Relaxed structures from a DFT study of interstitial H in amorphous InGaZnO4 (cooled at 270 K/ps)

They can include metastable forms and reference structures, such as a clean host or a free molecule. Learned potentials proposed many of the starting structures, and made any amorphous part.

A periodic cell (Ga24HIn24O96Zn24, charge +1), relaxed in HSE06:
169
Lattice="12.8965 0 0 0 12.8965 0 0 0 12.8965" pbc="T T T"
In 0.463 8.914 0.035
O 0.577 0.583 0.1
O 12.343 7.11 0.081
Zn 10.509 7.728 0.074
In 6.25 8.185 0.068
O 2.506 9.089 0.136
In 8.654 0.4 0.158
In 0.019 2.577 0.217
O 0.647 4.648 0.19
O 6.245 2.425 0.402
Zn 5.485 4.373 0.466
Ga 3.092 7.403 0.632
In 3.426 11.01 0.591
O 6.877 5.818 0.674
O 10.502 9.555 0.797
Zn 8.603 9.966 0.849
O 5.243 10.11 0.917
Ga 0.285 11.944 0.962
O 9.936 6.005 1.157
In 11.939 5.382 1.284
O 4.754 7.491 1.325
O 8.928 2.007 1.424
O 4.413 0.025 1.547
Zn 3.367 1.853 1.53
O 11.573 3.356 1.638
O 4.112 3.912 1.707
In 2.164 4.651 1.733
O 7.477 8.655 1.659
In 6.282 11.75 1.699
O 8.473 11.747 1.687
O 1.51 2.591 1.85
O 1.843 11.432 1.771
O 1.857 6.699 1.853
O 11.923 11.697 2.219
In 7.069 2.331 2.269
O 12.865 9.067 2.385
Ga 10.28 2.538 2.547
Zn 6.654 5.907 2.556
Ga 11.161 9.934 2.584
Zn 4.872 8.989 2.65
Zn 10.045 6.794 3.024
O 6.836 0.458 3.07
Zn 0.593 7.376 3.205
Zn 1.449 10.168 3.153
O 11.923 6.09 3.271
O 10.533 0.903 3.427
O 3.117 9.202 3.444
O 6.717 3.879 3.506
Zn 7.951 8.48 3.482
O 10.01 8.673 3.473
O 3.546 1.959 3.646
O 8.227 6.429 3.622
O 5.376 11.124 3.601
O 5.096 5.936 3.669
In 8.752 12.405 3.748
In 4.739 0.22 3.916
In 1.351 2.286 3.938
In 4.511 3.932 3.88
O 2.221 4.452 3.871
O 9.717 3.51 4.036
Ga 11.867 12.539 3.977
O 0.768 0.167 4.101
O 10.604 11.125 4.136
O 6.025 8.552 4.406
O 8.016 10.462 4.39
O 12.377 2.952 4.711
Zn 11.639 4.785 4.724
In 8.226 4.787 4.927
Ga 6.287 10.333 4.994
Ga 5.572 6.875 5.132
O 1.336 7.638 5.088
Ga 2.991 8.678 5.139
O 0.968 10.402 5.168
O 5.558 1.662 5.314
O 8.572 0.858 5.413
In 10.421 1.895 5.405
In 9.717 9.782 5.497
Ga 1.584 12.173 5.506
O 3.4 12.543 5.488
In 2.301 5.534 5.619
O 3.858 7.114 5.809
O 11.579 0.166 5.862
Zn 3.755 2.066 5.99
O 4.01 4.12 6.01
O 10.174 5.492 5.969
O 11.486 8.616 6.003
O 1.691 2.269 6.088
O 6.875 6.097 6.139
Ga 0.381 8.911 6.15
Ga 7.143 1.713 6.214
O 0.182 5.059 6.294
O 8.921 8.079 6.52
Ga 0.066 3.169 6.583
O 7.881 3.444 6.622
O 6.091 11.046 6.621
Ga 10.508 7.168 6.676
O 3.385 9.594 6.672
Zn 4.19 11.394 6.909
O 11.111 2.938 7.032
O 9.304 11.101 7.057
O 1.298 12.491 7.279
In 11.005 12.064 7.529
Zn 4.078 7.99 7.583
Zn 6.734 4.739 7.669
O 2.396 5.513 7.709
Ga 7.689 7.314 7.656
Zn 7.54 11.782 7.695
O 6.782 0.886 7.81
Zn 1.912 1.334 7.929
In 9.796 4.308 7.894
O 0.767 8.256 7.879
O 3.805 2.186 8.037
Ga 3.736 4.188 7.957
O 5.947 7.973 7.955
In 0.403 6.144 8.095
O 11.288 6.927 8.332
O 8.337 5.694 8.36
O 0.577 2.813 8.466
O 12.275 10.668 8.494
O 4.218 12.42 8.647
O 5.19 5.036 8.657
Ga 5.232 1.081 8.757
Ga 0.956 11.569 8.823
O 10.67 0.424 9.139
O 7.986 8.491 9.255
In 11.891 8.721 9.322
O 3.51 7.678 9.485
O 2.301 10.511 9.459
O 10.506 3.432 9.612
Zn 1.85 8.667 9.573
Ga 6.191 8.652 9.647
O 7.912 11.867 9.598
O 0.874 0.26 9.762
In 12.063 1.835 9.859
Ga 1.306 3.835 9.91
O 3.094 4.098 9.873
O 0.395 5.381 10.005
Ga 3.895 11.245 10.008
Ga 9.21 0.06 10.198
H 4.002 8.179 10.155
O 5.398 10.224 10.201
O 5.516 1.649 10.477
In 4.405 5.857 10.534
O 10.532 9.301 10.735
O 0.458 8.23 10.773
Ga 8.851 8.613 10.816
Zn 4.116 2.941 11.02
O 5.67 7.54 11.047
O 8.539 1.578 11.125
O 0.912 2.538 11.117
Zn 6.914 11.217 11.107
Ga 9.781 3.026 11.234
Zn 6.922 2.884 11.42
In 1.955 0.644 11.491
O 5.427 4.323 11.469
O 3.451 12.012 11.627
Zn 0.876 6.232 11.688
O 11.246 2.143 11.839
O 9.064 7.121 11.836
O 9.784 12.171 11.791
O 8.517 4.122 11.888
O 7.71 9.589 11.941
O 2.884 6.298 12.043
Zn 10.963 10.734 12.028
O 3.425 1.8 12.407
O 12.829 10.811 12.43
Zn 5.175 0.828 12.497
O 6.709 12.494 12.585
Ga 8.54 5.663 12.823

A periodic cell (Ga24HIn24O96Zn24, charge +1), relaxed in r2SCAN:
169
Lattice="12.8965 0 0 0 12.8965 0 0 0 12.8965" pbc="T T T"
In 8.689 0.364 0.1
O 12.364 7.159 0.138
In 6.267 8.133 0.087
O 0.792 0.619 0.246
In 12.873 2.531 0.194
In 0.42 9.009 0.174
O 6.279 2.373 0.319
Zn 5.572 4.364 0.423
Ga 3.064 7.403 0.506
In 3.443 11.015 0.513
O 6.9 5.843 0.708
O 10.55 9.551 0.741
Zn 8.649 9.952 0.79
O 5.207 10.033 0.855
Ga 0.226 11.946 0.891
O 9.911 6.041 1.161
In 11.902 5.41 1.287
O 4.669 7.435 1.319
Zn 3.371 1.953 1.425
O 8.995 1.99 1.376
O 4.394 12.827 1.474
O 1.736 11.154 1.588
In 6.318 11.651 1.634
O 1.511 2.966 1.652
O 11.631 3.369 1.681
O 1.757 6.709 1.745
O 7.434 8.76 1.672
O 8.527 11.735 1.653
O 4.311 3.874 1.77
In 2.489 4.816 1.896
In 7.104 2.287 2.187
O 11.888 11.73 2.179
O 12.835 9.081 2.394
Ga 10.296 2.556 2.561
Zn 6.652 5.798 2.602
Zn 4.834 8.975 2.62
Ga 11.12 9.97 2.567
O 6.792 0.411 3.003
Zn 10.035 6.82 3.022
Zn 0.559 7.4 3.227
Zn 1.399 10.215 3.211
O 11.929 6.11 3.267
O 3.421 1.887 3.431
O 6.85 3.849 3.448
O 9.989 8.702 3.447
O 3.054 9.178 3.38
O 10.525 0.936 3.452
Zn 7.919 8.466 3.471
O 5.318 11.06 3.529
O 8.219 6.457 3.616
In 4.647 0.171 3.749
O 5.105 5.81 3.75
In 8.74 12.421 3.714
In 1.33 2.353 3.846
O 2.245 4.413 3.904
O 0.768 0.199 4.005
O 9.774 3.556 4.038
In 4.716 3.724 4.011
Ga 11.852 12.583 3.968
O 10.596 11.161 4.133
O 7.973 10.468 4.35
O 5.979 8.52 4.368
O 12.382 2.961 4.703
Zn 11.666 4.796 4.72
Ga 6.239 10.309 4.948
In 8.293 4.831 4.97
O 5.454 1.792 5.093
O 1.297 7.689 5.058
Ga 2.992 8.663 5.092
O 0.874 10.512 5.127
Ga 5.573 6.858 5.173
O 8.518 0.893 5.344
In 10.363 1.964 5.473
In 9.661 9.814 5.485
Ga 1.544 12.275 5.493
O 3.392 12.617 5.46
In 2.391 5.498 5.619
O 3.831 7.115 5.768
O 11.609 0.248 5.868
O 10.226 5.562 5.897
Zn 3.677 1.902 6.02
O 1.665 2.147 6.043
O 3.986 4.015 6.035
O 11.452 8.696 5.997
Ga 7.047 1.756 6.071
Ga 0.365 8.982 6.118
O 6.904 6.102 6.156
O 0.297 5.029 6.271
O 7.767 3.422 6.486
O 8.892 8.122 6.548
Ga 0.098 3.142 6.568
Ga 10.496 7.231 6.63
O 3.293 9.593 6.63
O 6.034 11.059 6.555
Zn 4.131 11.353 6.87
O 9.272 11.179 7.017
O 11.131 3.067 7.079
O 1.346 12.43 7.304
In 11.026 12.065 7.503
O 6.664 0.864 7.628
Zn 3.836 7.917 7.646
Zn 7.484 11.805 7.612
Zn 6.855 4.67 7.688
O 2.552 5.604 7.715
Ga 7.611 7.345 7.668
O 5.813 7.921 7.838
O 0.696 8.307 7.824
Zn 1.91 1.278 7.977
O 3.779 2.132 8.035
Ga 3.81 4.152 7.955
In 0.549 6.219 8.012
In 10.187 4.674 8.12
O 8.411 5.712 8.336
O 11.29 6.739 8.259
O 0.617 2.776 8.449
O 12.266 10.7 8.529
O 4.198 12.38 8.599
Ga 5.22 1.041 8.721
O 5.298 4.914 8.671
Ga 1.004 11.481 8.854
O 10.629 0.485 9.069
O 7.756 8.471 9.248
In 12.041 8.702 9.295
O 7.814 11.935 9.516
O 3.735 7.751 9.562
Ga 5.833 8.482 9.624
O 2.311 10.442 9.58
O 0.882 0.215 9.771
O 10.742 3.571 9.811
O 3.11 4.088 9.838
In 12.092 1.78 9.853
Ga 1.319 3.837 9.878
O 0.423 5.404 9.901
Ga 3.932 11.219 9.981
Ga 9.166 0.061 10.11
O 5.389 10.175 10.254
O 5.533 1.626 10.431
In 4.409 5.906 10.476
Zn 2.337 8.683 10.455
O 10.513 9.181 10.612
Ga 8.773 8.53 10.708
O 0.511 8.247 10.83
Zn 4.159 2.954 10.972
Zn 6.953 11.119 11.038
O 8.542 1.588 11.06
O 0.923 2.526 11.102
O 5.849 7.363 11.127
Ga 9.82 2.973 11.288
Zn 6.935 2.883 11.354
O 5.443 4.335 11.443
In 2.008 0.661 11.466
H 12.163 4.603 11.637
Zn 0.821 6.384 11.561
O 3.54 12.077 11.587
O 9.747 12.108 11.671
O 9.113 7.057 11.755
O 11.219 1.936 11.882
O 8.545 4.083 11.924
O 7.786 9.561 11.934
Zn 10.918 10.656 11.863
O 2.778 6.168 12.048
O 12.773 10.855 12.324
Zn 5.204 0.765 12.417
O 3.481 1.832 12.382
O 12.763 4.632 12.402
O 6.738 12.431 12.533
O 2.514 9.036 12.664
Ga 8.543 5.662 12.807
Zn 10.516 7.734 12.881

A periodic cell (Ga24HIn24O96Zn24, charge +1), relaxed in HSE06:
169
Lattice="12.8965 0 0 0 12.8965 0 0 0 12.8965" pbc="T T T"
In 8.683 0.352 0.106
O 12.358 7.148 0.127
In 6.261 8.139 0.082
O 0.749 0.606 0.215
In 12.878 2.526 0.198
In 0.416 8.982 0.153
O 6.276 2.395 0.325
Zn 5.553 4.371 0.429
Ga 3.062 7.389 0.49
In 3.443 11.018 0.52
O 6.901 5.827 0.712
O 10.53 9.549 0.75
Zn 8.628 9.948 0.809
O 5.207 10.059 0.876
Ga 0.241 11.934 0.91
O 9.907 6.037 1.152
In 11.882 5.398 1.271
O 4.668 7.446 1.292
Zn 3.37 1.944 1.444
O 9 1.969 1.374
O 4.393 12.858 1.496
O 1.775 11.22 1.622
In 6.299 11.686 1.645
O 1.509 2.932 1.675
O 11.622 3.362 1.663
O 1.776 6.665 1.72
O 7.424 8.728 1.668
O 8.498 11.735 1.66
O 4.298 3.873 1.793
In 2.473 4.78 1.952
In 7.122 2.288 2.173
O 11.915 11.71 2.205
O 12.851 9.071 2.369
Ga 10.3 2.545 2.559
Zn 6.672 5.795 2.607
Zn 4.839 8.966 2.612
Ga 11.132 9.961 2.564
O 6.802 0.433 2.999
Zn 10.041 6.818 3.023
O 11.931 6.096 3.239
Zn 0.569 7.379 3.199
Zn 1.413 10.198 3.192
O 10.525 0.926 3.447
O 6.863 3.84 3.43
O 9.998 8.702 3.444
O 3.066 9.165 3.381
O 3.423 1.916 3.48
Zn 7.926 8.467 3.47
O 5.332 11.097 3.543
O 8.228 6.451 3.623
In 8.738 12.418 3.716
In 4.653 0.192 3.76
O 5.114 5.793 3.756
In 1.319 2.348 3.875
O 2.124 4.432 3.929
O 0.756 0.206 4.04
O 9.76 3.536 4.03
In 4.768 3.71 4.022
Ga 11.845 12.578 3.984
O 10.584 11.161 4.128
O 5.972 8.524 4.366
O 7.98 10.464 4.355
O 12.367 2.952 4.709
Zn 11.684 4.803 4.723
Ga 6.244 10.312 4.943
In 8.306 4.832 4.971
O 1.295 7.689 5.042
O 5.469 1.79 5.093
Ga 2.986 8.651 5.088
O 0.887 10.495 5.122
Ga 5.567 6.858 5.167
O 8.524 0.892 5.339
In 10.364 1.962 5.463
In 9.667 9.823 5.488
Ga 1.553 12.251 5.493
O 3.393 12.624 5.456
In 2.394 5.48 5.631
O 3.825 7.106 5.774
O 11.579 0.239 5.879
O 10.223 5.577 5.873
Zn 3.666 1.909 6
O 3.989 4.012 6.011
O 11.446 8.696 5.99
Ga 7.058 1.753 6.071
O 1.648 2.172 6.061
O 6.907 6.119 6.145
Ga 0.356 8.966 6.099
O 0.275 5.034 6.279
O 7.743 3.433 6.463
Ga 0.075 3.153 6.574
Ga 10.493 7.233 6.626
O 8.901 8.135 6.551
O 3.31 9.604 6.603
O 6.049 11.049 6.553
Zn 4.153 11.37 6.865
O 9.291 11.175 7.022
O 11.104 3.086 7.058
O 1.352 12.424 7.299
In 11.026 12.068 7.52
O 6.665 0.869 7.629
Zn 3.877 7.979 7.632
Zn 7.496 11.802 7.621
Zn 6.847 4.694 7.669
O 2.513 5.536 7.707
Ga 7.626 7.357 7.667
O 5.838 7.936 7.849
O 0.672 8.289 7.808
Zn 1.89 1.286 7.964
O 3.78 2.128 8.018
Ga 3.803 4.133 7.952
In 0.536 6.21 8.011
In 10.186 4.679 8.118
O 11.283 6.736 8.25
O 8.418 5.716 8.312
O 0.586 2.77 8.456
O 12.275 10.707 8.534
O 4.218 12.378 8.611
Ga 5.221 1.048 8.718
O 5.284 4.906 8.661
Ga 1.012 11.49 8.853
O 10.648 0.475 9.091
O 7.769 8.463 9.262
In 12.047 8.712 9.29
O 3.742 7.75 9.539
O 7.838 11.939 9.528
Ga 5.852 8.489 9.633
O 2.318 10.445 9.575
O 0.903 0.221 9.769
O 10.719 3.559 9.787
O 3.102 4.074 9.832
In 12.091 1.786 9.866
Ga 1.316 3.828 9.868
O 0.412 5.389 9.892
Ga 3.932 11.224 9.99
Ga 9.18 0.066 10.129
O 5.389 10.18 10.255
O 5.531 1.643 10.425
Zn 2.341 8.676 10.436
In 4.41 5.913 10.453
O 10.522 9.183 10.604
Ga 8.784 8.536 10.717
O 0.513 8.248 10.813
Zn 4.152 2.962 10.983
Zn 6.956 11.124 11.041
O 8.548 1.585 11.074
O 0.922 2.525 11.101
O 5.837 7.375 11.131
Ga 9.815 2.977 11.275
Zn 6.932 2.901 11.357
O 5.42 4.353 11.447
In 1.998 0.659 11.475
Zn 0.823 6.38 11.542
H 12.21 4.586 11.649
O 3.515 12.063 11.598
O 9.761 12.12 11.692
O 9.108 7.064 11.761
O 11.229 1.971 11.868
O 8.548 4.091 11.91
O 7.787 9.563 11.937
Zn 10.915 10.649 11.88
O 2.785 6.219 11.985
Zn 5.209 0.789 12.415
O 3.471 1.822 12.382
O 12.793 4.626 12.422
O 12.77 10.832 12.363
O 6.733 12.444 12.543
O 2.499 9.04 12.699
Ga 8.535 5.665 12.8
Zn 10.51 7.729 12.894

A periodic cell (Ga24HIn24O96Zn24, charge -1), relaxed in r2SCAN:
169
Lattice="12.8965 0 0 0 12.8965 0 0 0 12.8965" pbc="T T T"
O 0.592 0.555 0.026
O 0.618 4.636 0.028
Zn 10.489 7.677 0.028
In 6.304 8.164 0.043
In 8.697 0.356 0.096
O 12.304 7.075 0.127
In 0.004 2.573 0.158
In 0.448 8.87 0.154
O 6.172 2.428 0.349
Zn 5.43 4.418 0.42
Ga 3.131 7.429 0.528
In 3.434 11.035 0.514
O 6.874 5.812 0.683
O 10.523 9.523 0.739
Zn 8.64 9.951 0.817
O 5.229 10.089 0.833
Ga 0.22 11.914 0.851
O 9.923 5.989 1.161
O 4.755 7.501 1.303
Zn 3.356 1.927 1.449
O 8.886 1.953 1.396
In 11.977 5.36 1.406
O 11.428 3.326 1.458
O 4.401 12.874 1.469
O 4.04 4.002 1.638
O 1.768 11.296 1.635
In 6.309 11.705 1.631
In 2.05 4.723 1.72
O 1.847 6.869 1.746
O 7.428 8.743 1.677
O 8.518 11.735 1.657
O 1.478 2.567 1.78
O 11.876 11.733 2.149
In 7.018 2.315 2.204
O 12.831 9.092 2.365
Ga 10.236 2.541 2.509
Ga 11.118 9.978 2.544
H 0.383 4.838 2.649
Zn 6.595 5.9 2.554
Zn 4.874 9.016 2.61
O 6.807 0.43 3.018
Zn 9.943 6.868 2.984
Zn 0.535 7.365 3.171
Zn 1.41 10.196 3.153
O 10.526 0.94 3.429
O 6.691 3.885 3.436
O 11.741 6.318 3.406
O 9.921 8.768 3.422
O 3.103 9.249 3.381
O 3.547 1.939 3.501
Zn 7.883 8.507 3.495
O 5.351 11.078 3.526
O 8.159 6.471 3.609
O 5.086 5.961 3.714
In 8.744 12.446 3.717
In 4.696 0.19 3.817
In 4.517 3.924 3.838
In 1.35 2.308 3.871
O 2.363 4.411 3.878
Ga 11.857 12.585 3.948
O 0.768 0.167 4.031
O 9.691 3.523 3.992
O 10.612 11.173 4.131
O 5.999 8.569 4.413
O 7.977 10.522 4.381
O 12.372 2.995 4.686
Zn 11.692 4.862 4.696
In 8.232 4.811 4.924
O 1.324 7.664 5.018
Ga 6.246 10.357 4.976
Ga 2.994 8.683 5.07
O 0.869 10.443 5.095
O 5.5 1.624 5.244
Ga 5.575 6.899 5.195
O 8.554 0.877 5.388
In 10.382 1.982 5.437
O 3.378 12.523 5.412
In 9.675 9.819 5.469
Ga 1.559 12.181 5.463
In 2.368 5.531 5.592
O 3.83 7.145 5.787
O 11.606 0.253 5.855
O 10.179 5.52 5.913
Zn 3.74 2.046 5.975
O 1.696 2.195 6.03
O 4.043 4.083 6.024
O 11.449 8.662 5.951
O 6.9 6.099 6.144
Ga 0.358 8.921 6.085
Ga 7.086 1.719 6.15
O 0.276 5.056 6.25
Ga 0.095 3.165 6.546
O 7.781 3.424 6.5
O 8.895 8.118 6.516
Ga 10.492 7.209 6.6
O 3.296 9.626 6.608
O 6.05 11.103 6.587
Zn 4.137 11.387 6.867
O 9.301 11.152 7.034
O 11.139 3.052 7.055
O 1.345 12.401 7.263
In 11.054 12.06 7.492
Zn 3.845 7.989 7.626
Zn 6.835 4.686 7.666
O 2.51 5.588 7.695
Ga 7.625 7.361 7.659
Zn 7.522 11.8 7.652
O 6.753 0.881 7.758
O 5.844 7.979 7.785
O 0.694 8.28 7.8
Zn 1.92 1.268 7.927
Ga 3.802 4.184 7.944
O 3.791 2.156 8.021
In 10.122 4.651 8.049
In 0.519 6.196 8.039
O 11.275 6.741 8.24
O 8.378 5.736 8.345
O 0.623 2.792 8.41
O 12.284 10.681 8.529
O 4.186 12.401 8.604
Ga 5.218 1.062 8.729
O 5.285 4.967 8.653
Ga 1.029 11.463 8.828
O 10.653 0.463 9.065
O 7.775 8.499 9.234
In 12.08 8.683 9.323
O 3.797 7.811 9.524
O 7.892 11.883 9.547
Ga 5.841 8.512 9.587
O 2.313 10.407 9.587
O 0.925 0.224 9.69
O 10.621 3.514 9.697
In 12.078 1.823 9.809
O 3.106 4.11 9.826
Ga 1.317 3.841 9.865
O 0.38 5.374 9.923
Ga 3.919 11.217 9.977
Ga 9.209 0.058 10.135
O 5.407 10.209 10.227
O 5.511 1.643 10.449
In 4.434 5.943 10.46
Zn 2.377 8.62 10.527
O 10.52 9.165 10.604
Ga 8.775 8.537 10.71
O 0.544 8.152 10.838
O 0.902 2.52 11.045
Zn 4.13 2.978 10.987
O 8.54 1.571 11.08
O 5.897 7.391 11.085
Zn 6.946 11.145 11.052
Ga 9.81 2.997 11.256
In 1.985 0.659 11.425
Zn 6.913 2.892 11.399
O 5.434 4.352 11.426
O 3.541 12.087 11.578
Zn 0.796 6.189 11.662
O 9.809 12.114 11.7
O 11.23 1.998 11.809
O 9.04 7.083 11.803
O 8.519 4.079 11.9
O 2.864 6.357 11.936
O 7.797 9.592 11.935
Zn 10.928 10.612 11.89
Zn 5.164 0.783 12.417
O 3.427 1.838 12.366
O 12.789 10.731 12.351
O 6.734 12.471 12.527
O 2.548 9.091 12.68
Ga 8.538 5.632 12.828

A periodic cell (Ga24HIn24O96Zn24, charge -1), relaxed in HSE06:
169
Lattice="12.8965 0 0 0 12.8965 0 0 0 12.8965" pbc="T T T"
O 0.581 0.555 0.026
O 0.61 4.622 0.032
Zn 10.498 7.672 0.037
In 6.293 8.177 0.043
In 8.678 0.353 0.105
O 12.319 7.075 0.127
In 0.444 8.873 0.136
In 0.003 2.571 0.16
O 6.174 2.441 0.355
Zn 5.424 4.422 0.423
Ga 3.117 7.424 0.518
In 3.436 11.037 0.514
O 6.886 5.79 0.689
O 10.507 9.521 0.747
Zn 8.623 9.949 0.836
O 5.226 10.109 0.854
Ga 0.226 11.915 0.862
O 9.932 5.985 1.15
O 4.745 7.515 1.273
O 8.883 1.94 1.402
In 11.974 5.347 1.393
Zn 3.352 1.924 1.454
O 11.428 3.315 1.463
O 4.396 12.888 1.475
O 4.017 4.006 1.633
O 1.782 11.309 1.632
In 6.288 11.735 1.641
In 2.03 4.708 1.732
O 1.86 6.843 1.744
O 7.426 8.709 1.672
O 8.486 11.737 1.664
O 1.474 2.554 1.795
In 7.022 2.318 2.202
O 11.896 11.722 2.167
O 12.839 9.088 2.35
Ga 10.235 2.53 2.511
Ga 11.127 9.972 2.543
H 0.375 4.823 2.648
Zn 6.634 5.881 2.562
Zn 4.875 9.004 2.609
O 6.808 0.448 3.016
Zn 9.957 6.865 2.983
Zn 1.422 10.186 3.139
Zn 0.54 7.355 3.156
O 10.521 0.93 3.429
O 6.673 3.872 3.431
O 11.751 6.299 3.385
O 9.927 8.766 3.42
O 3.112 9.244 3.392
O 3.557 1.954 3.526
Zn 7.892 8.502 3.493
O 5.366 11.106 3.536
O 8.181 6.454 3.622
O 5.103 5.968 3.698
In 8.737 12.445 3.718
In 4.697 0.2 3.836
In 4.502 3.953 3.813
In 1.351 2.302 3.881
O 2.361 4.42 3.888
O 9.676 3.501 3.993
Ga 11.849 12.58 3.96
O 0.754 0.17 4.059
O 10.605 11.169 4.124
O 6.006 8.575 4.407
O 7.988 10.523 4.386
O 12.377 2.99 4.683
Zn 11.701 4.863 4.704
In 8.237 4.804 4.933
O 1.324 7.661 5.017
Ga 6.257 10.361 4.969
Ga 2.987 8.678 5.077
O 0.878 10.427 5.094
Ga 5.576 6.901 5.18
O 5.501 1.577 5.274
O 8.556 0.877 5.382
In 10.379 1.976 5.431
O 3.373 12.492 5.394
In 9.681 9.826 5.471
Ga 1.562 12.163 5.465
In 2.373 5.525 5.599
O 3.833 7.14 5.779
O 11.578 0.245 5.865
O 10.177 5.528 5.904
O 11.441 8.658 5.944
Zn 3.752 2.082 5.965
O 1.696 2.215 6.033
O 4.056 4.098 6.017
O 6.901 6.113 6.134
Ga 0.347 8.909 6.072
Ga 7.09 1.711 6.155
O 0.276 5.056 6.254
Ga 0.087 3.169 6.543
O 7.753 3.427 6.482
O 8.901 8.131 6.527
Ga 10.485 7.21 6.601
O 3.305 9.621 6.605
O 6.063 11.088 6.585
Zn 4.153 11.39 6.86
O 11.125 3.071 7.026
O 9.318 11.15 7.035
O 1.348 12.403 7.26
In 11.05 12.065 7.509
Zn 3.878 8.004 7.619
Zn 6.827 4.707 7.652
O 2.493 5.568 7.686
Ga 7.635 7.37 7.662
Zn 7.531 11.796 7.662
O 6.763 0.885 7.769
O 5.861 7.983 7.803
O 0.663 8.269 7.791
Zn 1.917 1.276 7.912
Ga 3.799 4.185 7.945
O 3.797 2.16 8.014
In 10.129 4.659 8.042
In 0.513 6.193 8.035
O 11.272 6.729 8.23
O 8.387 5.735 8.322
O 0.602 2.784 8.409
O 12.29 10.692 8.53
O 4.204 12.399 8.61
Ga 5.222 1.067 8.726
O 5.277 4.967 8.657
Ga 1.036 11.473 8.826
O 10.67 0.454 9.088
O 7.779 8.485 9.253
In 12.083 8.698 9.32
O 3.801 7.805 9.518
Ga 5.849 8.514 9.6
O 2.316 10.412 9.581
O 7.913 11.885 9.558
O 0.943 0.227 9.693
O 10.608 3.503 9.672
In 12.079 1.827 9.817
O 3.096 4.105 9.818
Ga 1.312 3.831 9.855
O 0.386 5.369 9.911
Ga 3.918 11.222 9.979
Ga 9.219 0.063 10.154
O 5.404 10.211 10.23
O 5.512 1.655 10.443
In 4.432 5.949 10.454
Zn 2.375 8.616 10.515
O 10.522 9.174 10.591
Ga 8.783 8.539 10.72
O 0.535 8.165 10.826
O 0.901 2.517 11.042
Zn 4.127 2.983 10.984
O 8.547 1.571 11.092
O 5.884 7.4 11.098
Zn 6.95 11.145 11.053
Ga 9.807 3 11.236
In 1.974 0.657 11.434
Zn 6.909 2.91 11.401
O 5.412 4.365 11.43
O 3.514 12.072 11.582
Zn 0.793 6.181 11.655
O 9.81 12.131 11.725
O 11.239 2.032 11.795
O 9.054 7.084 11.803
O 8.527 4.09 11.883
O 2.853 6.38 11.909
O 7.797 9.589 11.94
Zn 10.916 10.612 11.901
Zn 5.166 0.802 12.416
O 3.42 1.829 12.356
O 12.775 10.73 12.374
O 6.726 12.477 12.534
O 2.532 9.092 12.695
Ga 8.54 5.636 12.819
